Relaxed structures from a DFT study of gaseous Si(OH)(OEt)3; name: triethoxy(hydroxy)silane

They can include metastable forms and fragments. An ion may have rearranged or come apart. Learned potentials proposed many of the starting structures.

The neutral form of Si(OH)(OEt)3 (6 C, 16 H, 4 O and 1 Si atoms, singlet), relaxed in ωB97X-D3(BJ):
27
pbc="F F F"
Si -0.481 0.287 -0.541
O -1.221 1.689 -0.961
H -2.078 1.6 -1.386
C -0.566 1.003 2.756
C 0.334 1.594 1.683
O 0.587 0.666 0.63
H -0.119 0.089 3.177
H -0.711 1.728 3.573
H -1.553 0.744 2.343
H -0.114 2.511 1.265
H 1.315 1.863 2.107
C -0.712 -2.558 1.2
C -1.506 -2.157 -0.033
O -1.674 -0.744 -0.126
H -1.204 -2.191 2.115
H 0.306 -2.139 1.167
H -0.633 -3.655 1.263
H -2.519 -2.592 0.003
H -1.013 -2.528 -0.947
C 1.759 1.299 -2.745
C 1.701 -0.072 -2.093
O 0.373 -0.437 -1.723
H 1.434 2.084 -2.044
H 1.104 1.337 -3.629
H 2.789 1.527 -3.062
H 2.055 -0.847 -2.792
H 2.349 -0.101 -1.2

The cation of Si(OH)(OEt)3 (6 C, 16 H, 4 O and 1 Si atoms, charge +1, doublet), relaxed in ωB97X-D3(BJ):
27
pbc="F F F"
Si -0.393 0.358 -0.484
O -1.332 1.606 -0.837
H -1.698 1.772 -1.712
C -0.832 1.285 2.737
C 0.342 1.608 1.836
O 0.509 0.599 0.807
H -0.706 0.299 3.209
H -0.904 2.038 3.536
H -1.781 1.299 2.177
H 0.215 2.585 1.345
H 1.29 1.616 2.393
C -0.472 -2.683 1.153
C -1.428 -2.201 -0.025
O -1.552 -0.848 0.129
H -0.908 -2.402 2.12
H 0.521 -2.234 1.022
H -0.43 -3.777 1.045
H -2.411 -2.669 0.148
H -0.945 -2.462 -0.979
C 1.728 1.274 -2.641
C 1.575 -0.194 -2.3
O 0.305 -0.469 -1.655
H 1.719 1.903 -1.734
H 0.93 1.612 -3.321
H 2.692 1.441 -3.144
H 1.591 -0.822 -3.202
H 2.373 -0.535 -1.623
